Relaxed crystal structures

Ba2SbTe (C2/m), relaxed in r2SCAN:
{"group": "C2/m", "cell": {"a": 26.666, "b": 4.933, "c": 5.152, "beta": 95.11}, "sites": [["Sb", "4i", 0.0449, 0, 0.1786], ["Ba", "4i", 0.5575, 0, 0.7101], ["Ba", "4i", 0.1818, 0, 0.2214], ["Te", "4i", 0.6865, 0, 0.7237]]}

Sr2SbTe (C2/m), relaxed in r2SCAN:
{"group": "C2/m", "cell": {"a": 25.696, "b": 4.709, "c": 4.854, "beta": 95.94}, "sites": [["Sb", "4i", 0.0469, 0, 0.1936], ["Sr", "4i", 0.5596, 0, 0.7224], ["Sr", "4i", 0.1824, 0, 0.2131], ["Te", "4i", 0.6868, 0, 0.7155]]}

Ba2SbTe (P21/c), relaxed in r2SCAN:
{"group": "P2_1/c", "cell": {"a": 9.245, "b": 9.558, "c": 8.58, "beta": 108.2}, "sites": [["Ba", "4e", 0.2569, 0.1383, 0.3184], ["Ba", "4e", 0.7307, 0.1452, 0.1291], ["Sb", "4e", 0.0063, 0.1177, 0.8999], ["Te", "4e", 0.4775, 0.1046, 0.7308]]}

Ba2SbTe (P21/c), no spin, relaxed in r2SCAN:
{"group": "P2_1/c", "cell": {"a": 13.531, "b": 5.069, "c": 10.135, "beta": 100.81}, "sites": [["Sb", "4e", 0.0855, 0.1863, 0.0215], ["Ba", "4e", 0.1178, 0.7496, 0.2794], ["Ba", "4e", 0.3628, 0.2414, 0.0907], ["Te", "4e", 0.3751, 0.7487, 0.3436]]}

Sr2SbAs (P31m), relaxed in r2SCAN:
{"group": "P31m", "cell": {"a": 8.587, "c": 6.431}, "sites": [["Sr", "3c", 0.3142, 0, 0], ["Sr", "3c", 0.6483, 0, 0.4723], ["As", "1a", 0, 0, 0.2725], ["Sb", "1a", 0, 0, 0.6919], ["As", "2b", "1/3", "2/3", 0.2006], ["Sb", "2b", "1/3", "2/3", 0.7713]]}

Ba2SbTe (I41/amd), no spin, relaxed in r2SCAN:
{"group": "I4_1/amd", "origin": 2, "cell": {"a": 10.984, "c": 12.408}, "sites": [["Ba", "16h", 0, 0.0529, 0.7087], ["Sb", "8e", 0, 0.25, 0.2626], ["Te", "8c", 0, 0, 0]]}

Ba2SbTe (P21/m), no spin, relaxed in r2SCAN:
{"group": "P2_1/m", "cell": {"a": 26.689, "b": 4.935, "c": 5.147, "beta": 94.94}, "sites": [["Sb", "2e", 0.0737, 0.25, 0.77], ["Ba", "2e", 0.0578, 0.75, 0.2366], ["Sb", "2e", 0.1627, 0.25, 0.1278], ["Ba", "2e", 0.1746, 0.75, 0.6566], ["Ba", "2e", 0.3, 0.25, 0.164], ["Te", "2e", 0.3033, 0.75, 0.6649], ["Te", "2e", 0.4329, 0.25, 0.2199], ["Ba", "2e", 0.4346, 0.75, 0.7212]]}

Ba2SbAs (P31m), relaxed in r2SCAN:
{"group": "P31m", "cell": {"a": 9.044, "c": 6.754}, "sites": [["Ba", "3c", 0.3101, 0, 0], ["Ba", "3c", 0.645, 0, 0.4707], ["As", "1a", 0, 0, 0.2827], ["Sb", "1a", 0, 0, 0.6787], ["As", "2b", "1/3", "2/3", 0.1882], ["Sb", "2b", "1/3", "2/3", 0.7818]]}
